Relaxed structures from a DFT study of an O vacancy near the interface of SiO2 on Si3N4

They can include metastable forms and reference structures, such as a clean host or a free molecule. Learned potentials proposed many of the starting structures, and made any amorphous part.

A periodic cell (H11N81O74Si97, charge +1, net moment 1 μB), relaxed in r2SCAN:
263
Lattice="11.3 0 0 0 11.3 0 0.0291 0.0511 25.4063" pbc="T T T"
O 6.297 10.154 0.131
Si 6.843 8.631 0.243
N 1.77 6.442 0.324
Si 3.186 9.721 0.304
O 10.488 10.555 0.316
N 10.665 7.805 0.374
Si 9.656 2.266 0.677
O 5.013 5.926 0.763
N 4.172 8.361 0.813
O 11.109 2.959 0.934
N 1.639 9.233 0.863
Si 1.172 2.008 1.038
Si 6.148 4.832 1.103
N 3.754 11.139 1.079
N 8.328 3.123 1.275
Si 3.494 3.828 1.304
Si 5.494 10.925 1.269
Si 10.058 6.691 1.53
N 6.261 1.056 1.593
O 2.583 2.528 1.643
N 5.112 3.541 1.721
N 9.265 0.877 1.796
N 6.617 7.971 1.831
Si 10.617 11.124 1.871
Si 7.777 1.608 2.044
N 11.182 5.505 2.01
Si 1.54 6.121 1.953
N 0.683 0.872 2.192
N 2.719 4.95 2.32
N 7.181 5.316 2.403
Si 5.017 8.424 2.378
Si 1.296 9.18 2.573
Si 5.524 2.165 2.72
Si 8.063 3.894 2.802
N 10.977 9.766 2.84
N 5.202 10.066 2.788
N 9.15 7.159 2.938
Si 3.748 11.023 2.88
Si 7.387 6.959 2.977
H 10.249 9.094 3.048
N 1.46 7.524 3.063
N 7.087 2.557 3.389
Si 10.987 4.594 3.479
H 3.627 6.88 3.479
N 2.382 10.166 3.5
N 4.308 1.272 3.619
N 0.89 3.41 3.726
N 9.499 3.837 3.749
N 4.405 7.486 3.692
Si 0.711 1.674 3.82
Si 2.396 4.23 3.845
H 9.724 1.85 4.091
N 10.464 1.253 4.427
N 11.17 5.979 4.64
Si 9.666 6.701 4.589
N 6.824 7.384 4.595
N 2.428 5.66 4.719
Si 1.353 6.908 4.73
N 1.964 1.124 4.887
N 3.442 3.515 4.988
Si 3.527 1.852 5.108
N 8.434 5.545 5.116
Si 1.893 10.697 5.097
H 7.406 2.445 5.216
Si 5.236 7.207 5.175
Si 9.024 4.006 5.473
N 0.326 10.389 5.662
Si 10.28 0.291 5.776
Si 7.781 6.836 5.942
N 9.271 7.761 5.876
N 8.062 2.693 5.964
Si 3.309 4.979 5.965
N 4.87 5.657 6.021
N 1.851 7.689 6.209
N 3.076 10.129 6.229
N 8.917 10.665 6.273
H 10.863 4.975 6.389
H 5.554 10.667 6.399
N 5.063 8.269 6.564
N 4.176 1.522 6.68
N 10.169 4.291 6.664
Si 3.352 8.514 6.807
Si 9.297 9.077 6.919
Si 4.287 11.118 6.965
N 10.744 0.845 7.298
N 2.271 5.156 7.366
Si 5.788 5.257 7.445
N 7 6.541 7.411
Si 0.363 10.629 7.374
Si 7.466 2.473 7.561
N 6.061 3.531 7.648
Si 1.819 6.78 7.748
N 7.696 9.149 7.754
Si 7.979 10.889 7.755
N 6.793 0.857 7.916
Si 6.327 8.127 7.873
N 10.765 9.279 7.954
N 1.636 0.196 8.144
Si 4.672 2.538 8.092
N 0.585 3.147 8.271
Si 10.251 3.782 8.26
N 3.16 7.676 8.326
Si 0.532 1.482 8.411
N 8.926 2.7 8.509
Si 1.955 4.053 8.637
N 4.219 10.828 8.691
N 3.264 3.076 8.881
N 4.893 5.531 8.856
N 0.573 6.94 8.943
Si 5.662 0.358 9.242
N 8.88 11.16 9.191
Si 0.239 8.598 9.311
Si 2.597 10.955 9.439
Si 4.29 7.006 9.454
N 5.611 8.137 9.474
Si 9.403 1.457 9.604
N 10.215 4.844 9.601
H 5.257 4.968 9.617
N 5.098 1.848 9.71
N 1.695 9.536 9.874
N 11.089 1.259 9.972
H 9.365 4.822 10.146
N 1.706 4.823 10.167
Si 0.24 5.729 10.216
N 6.47 10.636 10.298
Si 3.569 2.289 10.425
N 2.416 0.983 10.67
Si 8.054 11.168 10.685
N 10.898 8.682 10.896
Si 5.86 9.134 10.856
N 8.433 1.572 10.993
N 3.854 6.492 11.043
H 8.789 7.046 11.048
Si 0.649 0.856 11.381
Si 2.921 5.016 11.361
Si 1.17 9.208 11.476
N 3.676 3.475 11.711
N 11.16 6.246 11.846
Si 9.966 7.538 11.777
O 7.035 8.736 11.938
N 4.456 9.183 11.915
N 8.707 10.745 12.238
Si 3.758 7.642 12.326
N 0.947 10.674 12.285
N 2.028 8.007 12.409
Si 9.083 1.161 12.504
N 10.783 1.594 12.6
O 2.223 5.405 12.788
O 5.618 4.751 12.924
Si 1.144 6.606 12.946
Si 7.433 9.937 13.009
N 6.087 11.069 13.036
Si 4.545 3.545 13.252
N 9.62 8.164 13.331
Si 4.603 10.259 13.32
H 10.189 8.984 13.525
O 3.257 11.146 13.531
O 5.427 2.252 13.591
O 8.056 1.625 13.697
N 4.656 7.059 13.756
Si 1.697 10.751 13.813
Si 6.014 5.97 13.915
O 7.464 6.757 13.904
Si 6.514 1.147 13.967
Si 0.124 1.895 14.134
O 1.233 3.062 14.154
O 0.832 6.874 14.527
Si 8.419 7.95 14.53
O 0.896 0.559 14.64
O 3.623 3.755 14.615
O 1.527 9.423 14.686
N 7.569 9.447 14.656
N 4.841 9.557 14.902
O 10.286 2.239 15.208
Si 4.516 7.927 15.248
O 6.19 5.167 15.327
Si 2.264 3.289 15.399
O 6.387 0.535 15.482
Si 1.532 8.016 15.465
Si 6.284 10.193 15.634
O 3.052 7.623 15.844
O 9.126 7.783 15.973
O 2.441 1.873 16.231
O 5.644 7.419 16.328
O 1.524 4.358 16.427
Si 6.335 5.986 16.71
Si 10.256 2.016 16.803
O 10.507 5.796 16.826
O 0.814 8.239 16.889
O 8.762 1.562 17.147
Si 9.308 6.795 17.234
O 6.168 9.959 17.246
O 0.092 0.973 17.263
O 7.831 6.104 17.332
Si 1.699 0.905 17.359
Si 0.225 4.672 17.388
O 1.976 10.582 17.474
O 10.595 3.375 17.58
O 5.469 5.167 17.761
Si 1.22 9.265 18.09
O 4.686 2.813 18.349
Si 7.979 1.805 18.527
O 7.283 3.269 18.57
Si 5.837 10.786 18.603
O 4.383 0.179 18.73
O 6.847 0.713 18.706
O 2.265 1.588 18.723
Si 5.807 3.926 18.721
O 9.668 7.515 18.661
O 11.098 9.72 18.733
O 0.647 5.129 18.871
Si 3.835 1.66 19.105
O 2.102 8.415 19.19
Si 9.979 8.859 19.529
O 9.057 1.527 19.699
O 8.564 9.602 19.771
O 6.025 9.862 19.931
O 5.746 4.613 20.182
O 3.859 6.582 20.215
Si 0.775 4.985 20.468
Si 2.519 7.485 20.466
O 3.953 2.121 20.653
O 1.861 3.813 20.716
Si 7.365 9.881 20.839
O 1.338 6.448 20.931
O 10.601 8.753 21.043
Si 4.85 5.613 21.076
Si 8.963 1.017 21.227
O 10.681 4.555 21.252
O 7.657 0.061 21.487
Si 3.16 3.244 21.494
O 10.227 0.083 21.613
O 2.882 8.47 21.716
O 8.961 2.441 22.027
O 4.001 4.552 21.974
O 5.824 6.518 21.986
O 7.255 8.756 22.011
Si 10.82 9.969 22.119
Si 10.086 3.55 22.404
O 1.094 10.271 22.382
O 2.69 2.448 22.801
Si 6.797 7.452 22.857
Si 2.167 9.204 22.95
O 11.302 2.658 22.953
O 8.135 6.566 23.253
O 10.091 9.452 23.474
Si 1.42 2.908 23.649
O 9.403 4.371 23.67
O 1.446 4.592 23.733
O 1.245 8.129 23.766
O 3.66 6.551 23.993
O 3.195 9.81 24.063
Si 8.364 5.391 24.328
N 6.1 7.792 24.383
Si 2.536 5.485 24.551
H 9.565 1.85 24.705
O 1.494 1.854 24.882
O 7.028 4.861 25.059
Si 4.687 7.175 25.117
Si 9.923 9.264 25.056
O 3.375 4.237 25.162
Si 1.056 7.958 25.351
O 8.423 8.843 25.359

A periodic cell (H11N81O74Si97, charge +2), relaxed in r2SCAN:
263
Lattice="11.3 0 0 0 11.3 0 0.0291 0.0511 25.4063" pbc="T T T"
O 6.37 10.138 0.153
N 1.823 6.401 0.31
Si 6.917 8.613 0.258
Si 3.254 9.716 0.291
O 10.545 10.55 0.321
N 10.751 7.809 0.512
Si 9.694 2.308 0.664
O 5.094 5.921 0.758
N 4.233 8.352 0.816
O 11.156 2.984 0.918
N 1.708 9.234 0.857
Si 1.208 2.018 1.021
Si 6.222 4.84 1.139
N 3.814 11.128 1.08
N 8.356 3.152 1.272
Si 3.569 3.799 1.274
Si 5.554 10.912 1.283
N 6.303 1.053 1.603
O 2.637 2.514 1.608
N 5.182 3.543 1.723
N 9.301 0.911 1.762
Si 1.557 5.98 1.896
N 6.691 7.973 1.856
Si 10.636 11.155 1.85
Si 7.814 1.632 2.034
N 11.206 5.511 2.085
Si 10.604 7.174 2.124
N 0.713 0.889 2.18
N 2.791 4.915 2.303
N 7.279 5.354 2.4
Si 5.077 8.416 2.386
Si 1.334 9.246 2.533
Si 5.571 2.16 2.734
Si 8.117 3.911 2.814
N 10.96 9.73 2.77
N 5.245 10.058 2.805
Si 3.794 11.019 2.886
Si 7.494 6.994 3.02
N 1.142 7.524 2.977
N 9.246 7.231 3.156
N 7.13 2.57 3.386
H 3.752 6.761 3.43
Si 11 4.592 3.522
N 2.421 10.145 3.509
N 4.337 1.28 3.623
N 0.909 3.4 3.722
N 4.399 7.497 3.683
Si 0.726 1.668 3.814
N 9.518 3.83 3.792
Si 2.413 4.217 3.83
H 10.72 9.744 3.759
H 9.745 1.838 4.07
N 10.466 1.206 4.389
N 6.842 7.375 4.625
N 2.44 5.691 4.652
N 11.168 5.936 4.747
Si 9.668 6.665 4.768
Si 1.308 6.884 4.76
N 1.981 1.118 4.874
N 3.436 3.527 4.994
Si 3.539 1.86 5.114
Si 1.905 10.7 5.109
H 7.396 2.41 5.24
N 8.414 5.511 5.204
Si 5.24 7.221 5.18
Si 9.018 3.965 5.507
N 0.314 10.385 5.633
Si 10.253 0.306 5.788
N 8.059 2.645 5.982
Si 3.288 5.006 5.95
N 4.848 5.674 6.023
Si 7.75 6.814 6.011
N 9.257 7.704 6.038
N 1.833 7.694 6.195
N 3.07 10.13 6.238
N 8.908 10.652 6.29
H 10.942 4.829 6.384
H 5.546 10.671 6.393
N 5.051 8.284 6.56
N 4.173 1.525 6.68
N 10.201 4.201 6.663
Si 3.343 8.514 6.809
Si 9.273 9.076 6.994
Si 4.286 11.121 6.973
N 10.75 0.856 7.285
N 2.227 5.16 7.333
Si 0.354 10.632 7.365
Si 5.748 5.261 7.465
N 6.949 6.545 7.461
Si 7.45 2.472 7.583
N 6.049 3.54 7.65
Si 1.788 6.785 7.748
N 7.661 9.166 7.788
Si 7.952 10.9 7.767
N 6.767 0.863 7.925
Si 6.295 8.141 7.899
N 10.763 9.298 7.971
N 1.626 0.189 8.138
Si 4.664 2.542 8.098
N 0.581 3.14 8.304
Si 10.244 3.764 8.282
N 3.137 7.672 8.315
Si 0.526 1.477 8.427
N 8.908 2.697 8.529
Si 1.946 4.061 8.633
N 4.208 10.832 8.693
N 3.254 3.086 8.872
N 4.835 5.527 8.864
N 0.551 6.952 8.942
N 8.859 11.166 9.195
Si 5.644 0.362 9.257
Si 0.24 8.611 9.327
Si 2.586 10.957 9.444
Si 4.257 7.01 9.467
N 5.57 8.146 9.486
Si 9.384 1.457 9.625
N 10.204 4.846 9.602
H 5.194 4.96 9.626
N 5.082 1.855 9.713
N 1.697 9.536 9.884
N 11.07 1.241 9.975
H 9.342 4.859 10.128
N 1.701 4.844 10.156
Si 0.227 5.737 10.218
N 6.45 10.637 10.307
Si 3.552 2.3 10.423
N 2.398 0.993 10.659
Si 8.036 11.165 10.694
N 10.895 8.694 10.905
Si 5.833 9.139 10.871
N 8.413 1.568 11.009
H 8.781 7.065 11.039
N 3.834 6.501 11.054
Si 0.635 0.855 11.389
Si 2.905 5.024 11.367
Si 1.168 9.212 11.491
N 3.669 3.486 11.704
N 11.146 6.253 11.845
Si 9.956 7.548 11.778
O 7.014 8.732 11.942
N 4.432 9.192 11.927
N 8.695 10.736 12.239
Si 3.744 7.647 12.342
N 0.948 10.68 12.293
N 2.015 8.007 12.42
Si 9.072 1.152 12.515
N 10.77 1.59 12.6
O 2.2 5.403 12.791
O 5.621 4.761 12.909
Si 1.127 6.609 12.953
Si 7.418 9.933 13.012
N 6.076 11.068 13.043
Si 4.554 3.551 13.238
N 9.613 8.171 13.332
Si 4.587 10.266 13.333
H 10.177 8.993 13.525
O 3.247 11.163 13.547
O 5.436 2.258 13.573
O 8.056 1.609 13.717
N 4.646 7.058 13.762
Si 1.689 10.759 13.827
Si 6.01 5.973 13.912
O 7.459 6.761 13.912
Si 6.507 1.147 13.973
Si 0.122 1.899 14.128
O 1.262 3.034 14.109
O 0.818 6.879 14.534
Si 8.415 7.954 14.533
O 3.635 3.762 14.601
O 0.864 0.551 14.653
O 1.531 9.425 14.692
N 7.559 9.447 14.657
N 4.827 9.554 14.909
O 10.305 2.294 15.206
O 6.182 5.163 15.321
Si 4.507 7.922 15.256
Si 2.275 3.281 15.366
O 6.368 0.536 15.487
Si 1.524 8.018 15.47
Si 6.275 10.191 15.627
O 3.041 7.618 15.853
O 9.131 7.801 15.973
O 2.45 1.872 16.209
O 5.638 7.412 16.332
O 1.517 4.349 16.379
Si 6.344 5.984 16.701
Si 10.262 2.046 16.796
O 10.519 5.807 16.806
O 0.802 8.252 16.892
O 8.764 1.588 17.122
Si 9.316 6.799 17.221
O 6.172 9.945 17.237
Si 1.701 0.921 17.345
O 0.094 1.001 17.261
O 7.845 6.1 17.311
Si 0.237 4.68 17.352
O 1.965 10.597 17.474
O 10.597 3.397 17.593
O 5.507 5.159 17.772
Si 1.207 9.283 18.086
O 4.724 2.817 18.344
Si 8.001 1.784 18.519
O 7.319 3.253 18.633
Si 5.835 10.785 18.576
O 4.386 0.184 18.698
O 6.861 0.699 18.691
O 2.281 1.612 18.703
Si 5.844 3.922 18.732
O 9.673 7.505 18.659
O 11.089 9.728 18.748
O 0.709 5.145 18.822
Si 3.852 1.667 19.077
O 2.087 8.438 19.192
Si 9.977 8.847 19.527
O 9.105 1.446 19.66
O 8.562 9.593 19.766
O 6.009 9.86 19.91
O 3.822 6.558 20.142
O 5.766 4.628 20.193
Si 0.806 4.982 20.412
Si 2.506 7.483 20.438
O 3.976 2.119 20.631
O 1.872 3.8 20.696
Si 7.351 9.894 20.803
O 1.331 6.442 20.918
Si 4.813 5.624 21.029
O 10.585 8.718 21.05
Si 8.985 0.959 21.191
O 10.698 4.525 21.171
O 7.645 0.065 21.46
Si 3.174 3.233 21.467
O 2.906 8.427 21.714
O 10.217 11.325 21.664
O 8.991 2.404 21.962
O 3.993 4.559 21.953
O 5.715 6.591 21.957
O 7.234 8.793 22.001
Si 10.835 9.909 22.141
Si 10.136 3.493 22.293
O 1.114 10.224 22.378
O 2.72 2.432 22.779
Si 6.722 7.5 22.799
O 0.036 2.651 22.922
Si 2.199 9.171 22.946
O 8.043 6.493 23.044
O 9.378 4.328 23.542
O 10.175 9.361 23.523
Si 1.455 2.893 23.627
O 1.494 4.571 23.729
O 1.292 8.095 23.786
Si 8.14 5.199 23.923
O 3.72 6.547 23.997
O 3.241 9.782 24.052
N 6.161 7.778 24.388
Si 2.6 5.463 24.523
H 9.593 1.909 24.687
O 1.513 1.845 24.864
O 7.095 4.859 25.034
O 3.457 4.227 25.137
Si 4.742 7.17 25.122
Si 9.999 9.22 25.113
Si 1.109 7.932 25.368
O 8.491 8.79 25.355

A periodic cell (H11N81O74Si97, charge +1, net moment 1 μB), relaxed in r2SCAN:
263
Lattice="11.3 0 0 0 11.3 0 0.0291 0.0511 25.4063" pbc="T T T"
O 8.466 8.83 -0.002
O 6.339 10.133 0.14
Si 6.918 8.616 0.247
N 1.819 6.409 0.31
Si 3.255 9.716 0.289
O 10.589 10.568 0.306
N 10.75 7.829 0.5
Si 9.691 2.311 0.646
O 5.062 5.931 0.794
N 4.23 8.355 0.807
O 11.148 2.991 0.928
N 1.71 9.234 0.859
Si 1.206 2.037 1.022
Si 6.231 4.838 1.068
N 3.807 11.133 1.081
N 8.357 3.138 1.271
Si 3.576 3.812 1.278
Si 5.548 10.912 1.279
N 6.307 1.044 1.606
O 2.629 2.535 1.621
N 5.181 3.541 1.717
N 9.305 0.901 1.758
Si 10.648 11.162 1.839
Si 1.567 6.005 1.902
N 6.687 7.979 1.853
Si 7.819 1.624 2.031
N 11.214 5.509 2.075
Si 10.55 7.129 2.059
N 0.718 0.903 2.182
N 2.792 4.929 2.311
N 7.255 5.343 2.396
Si 5.071 8.415 2.372
Si 1.331 9.237 2.532
Si 5.571 2.167 2.719
Si 8.103 3.911 2.794
N 10.967 9.743 2.766
N 5.236 10.056 2.804
Si 3.79 11.02 2.88
Si 7.474 6.974 2.996
N 1.179 7.523 2.988
N 9.233 7.215 3.134
N 7.131 2.564 3.386
H 3.766 6.748 3.411
Si 10.998 4.594 3.511
N 2.416 10.149 3.51
N 4.335 1.28 3.62
N 0.908 3.408 3.729
N 4.393 7.498 3.678
H 10.704 9.745 3.747
Si 0.728 1.675 3.808
N 9.512 3.838 3.779
Si 2.414 4.222 3.827
H 9.742 1.834 4.056
N 10.469 1.222 4.396
N 6.84 7.366 4.617
N 2.436 5.688 4.664
N 11.168 5.942 4.739
Si 9.667 6.667 4.747
Si 1.312 6.89 4.743
N 1.978 1.123 4.879
N 3.436 3.527 4.995
Si 3.542 1.86 5.103
Si 1.904 10.705 5.099
H 7.4 2.412 5.222
N 8.423 5.513 5.211
Si 5.239 7.219 5.166
Si 9.021 3.962 5.489
N 0.314 10.392 5.635
Si 10.257 0.314 5.785
Si 3.288 5.002 5.948
N 8.056 2.647 5.974
N 4.847 5.675 6.024
Si 7.75 6.816 5.998
N 9.255 7.716 6.016
N 1.833 7.696 6.192
N 3.065 10.134 6.239
N 8.91 10.661 6.289
H 10.95 4.814 6.36
H 5.544 10.671 6.397
N 10.212 4.182 6.645
N 5.05 8.284 6.554
N 4.172 1.527 6.679
Si 3.341 8.514 6.799
Si 9.272 9.079 6.98
Si 4.281 11.124 6.97
N 10.747 0.856 7.29
N 2.232 5.161 7.339
Si 0.354 10.633 7.361
Si 5.751 5.265 7.458
N 6.953 6.549 7.455
Si 7.45 2.475 7.572
N 6.049 3.542 7.65
Si 1.791 6.787 7.739
N 7.662 9.169 7.783
Si 7.954 10.902 7.763
N 6.769 0.865 7.924
Si 6.294 8.143 7.887
N 10.761 9.3 7.968
N 1.624 0.191 8.141
Si 4.663 2.543 8.092
N 0.583 3.139 8.307
Si 10.246 3.764 8.266
N 3.138 7.675 8.312
Si 0.525 1.477 8.427
N 8.908 2.7 8.525
Si 1.947 4.062 8.631
N 4.207 10.835 8.693
N 3.256 3.087 8.873
N 4.842 5.529 8.861
N 0.555 6.955 8.94
N 8.858 11.168 9.196
Si 5.645 0.364 9.252
Si 0.239 8.612 9.321
Si 2.587 10.958 9.442
Si 4.258 7.011 9.46
N 5.572 8.148 9.481
Si 9.384 1.46 9.621
N 10.206 4.849 9.588
H 5.203 4.964 9.623
N 5.083 1.857 9.712
N 1.696 9.537 9.882
N 11.069 1.244 9.978
H 9.336 4.874 10.101
N 1.699 4.842 10.156
Si 0.227 5.738 10.21
N 6.449 10.64 10.307
Si 3.553 2.299 10.421
N 2.399 0.993 10.662
Si 8.035 11.168 10.693
N 10.894 8.694 10.902
Si 5.834 9.139 10.866
N 8.414 1.571 11.008
N 3.835 6.5 11.049
H 8.781 7.065 11.035
Si 0.634 0.855 11.389
Si 2.905 5.022 11.363
Si 1.167 9.212 11.486
N 3.665 3.483 11.706
N 11.145 6.253 11.839
Si 9.956 7.549 11.774
O 7.014 8.734 11.939
N 4.434 9.189 11.925
N 8.692 10.739 12.24
Si 3.744 7.645 12.337
N 0.947 10.678 12.291
N 2.014 8.006 12.414
Si 9.07 1.154 12.515
N 10.769 1.589 12.604
O 2.2 5.403 12.788
O 5.614 4.755 12.911
Si 1.126 6.608 12.948
Si 7.416 9.932 13.013
N 6.074 11.066 13.042
Si 4.544 3.547 13.244
N 9.609 8.168 13.329
Si 4.588 10.26 13.333
H 10.18 8.985 13.528
O 3.248 11.157 13.546
O 5.428 2.254 13.578
O 8.049 1.611 13.713
N 4.646 7.055 13.757
Si 1.689 10.754 13.825
Si 6.008 5.969 13.911
O 7.457 6.759 13.901
Si 6.503 1.143 13.975
Si 0.117 1.893 14.136
O 1.248 3.038 14.128
O 0.815 6.877 14.527
Si 8.412 7.949 14.533
O 3.624 3.755 14.605
O 0.867 0.547 14.65
O 1.53 9.419 14.687
N 7.557 9.443 14.658
N 4.828 9.548 14.908
O 10.293 2.269 15.211
O 6.187 5.158 15.316
Si 4.506 7.916 15.255
Si 2.267 3.277 15.383
O 6.366 0.53 15.487
Si 1.522 8.013 15.47
Si 6.272 10.186 15.639
O 3.04 7.61 15.845
O 9.129 7.786 15.968
O 2.443 1.863 16.215
O 5.637 7.402 16.327
O 1.517 4.346 16.399
Si 6.341 5.971 16.704
Si 10.256 2.03 16.805
O 10.514 5.795 16.805
O 0.802 8.243 16.889
O 8.758 1.576 17.132
Si 9.316 6.79 17.225
O 6.161 9.941 17.245
O 0.092 0.986 17.26
O 7.841 6.095 17.31
Si 1.699 0.908 17.355
Si 0.231 4.673 17.374
O 1.964 10.583 17.474
O 10.595 3.384 17.591
O 5.497 5.141 17.76
Si 1.208 9.267 18.095
O 4.715 2.801 18.343
Si 7.994 1.779 18.532
O 7.308 3.247 18.62
Si 5.835 10.773 18.601
O 4.382 0.17 18.722
O 6.85 0.696 18.686
O 2.278 1.596 18.71
Si 5.831 3.912 18.738
O 9.676 7.5 18.654
O 11.088 9.715 18.743
O 0.679 5.14 18.843
Si 3.848 1.657 19.095
O 2.091 8.418 19.189
Si 9.976 8.839 19.536
O 9.092 1.442 19.669
O 8.559 9.576 19.765
O 6.019 9.847 19.924
O 5.749 4.62 20.187
O 3.825 6.548 20.158
Si 0.778 4.974 20.443
Si 2.508 7.467 20.45
O 3.968 2.12 20.64
O 1.872 3.806 20.69
Si 7.361 9.864 20.832
O 1.324 6.439 20.924
O 10.596 8.717 21.049
Si 4.828 5.622 21.055
Si 8.982 0.969 21.211
O 10.683 4.525 21.196
O 7.654 0.046 21.468
Si 3.166 3.241 21.477
O 10.222 11.324 21.648
O 2.9 8.432 21.711
O 8.983 2.399 21.976
O 3.991 4.558 21.964
O 5.73 6.597 21.955
O 7.256 8.758 22.011
Si 10.836 9.915 22.139
Si 10.08 3.535 22.364
O 1.115 10.229 22.374
O 2.699 2.434 22.778
Si 6.802 7.425 22.82
O 11.317 2.662 22.92
Si 2.199 9.177 22.945
O 8.084 6.466 23.089
O 10.169 9.374 23.518
Si 1.429 2.905 23.62
O 9.379 4.33 23.597
O 1.495 4.585 23.72
O 1.289 8.104 23.783
O 3.72 6.552 23.998
O 3.235 9.794 24.05
Si 8.409 5.421 24.306
N 6.176 7.77 24.392
Si 2.601 5.469 24.521
H 9.608 1.884 24.68
O 1.51 1.864 24.867
O 7.023 4.831 25.007
O 3.444 4.229 25.142
Si 4.759 7.161 25.121
Si 10.003 9.247 25.108
Si 1.11 7.938 25.365
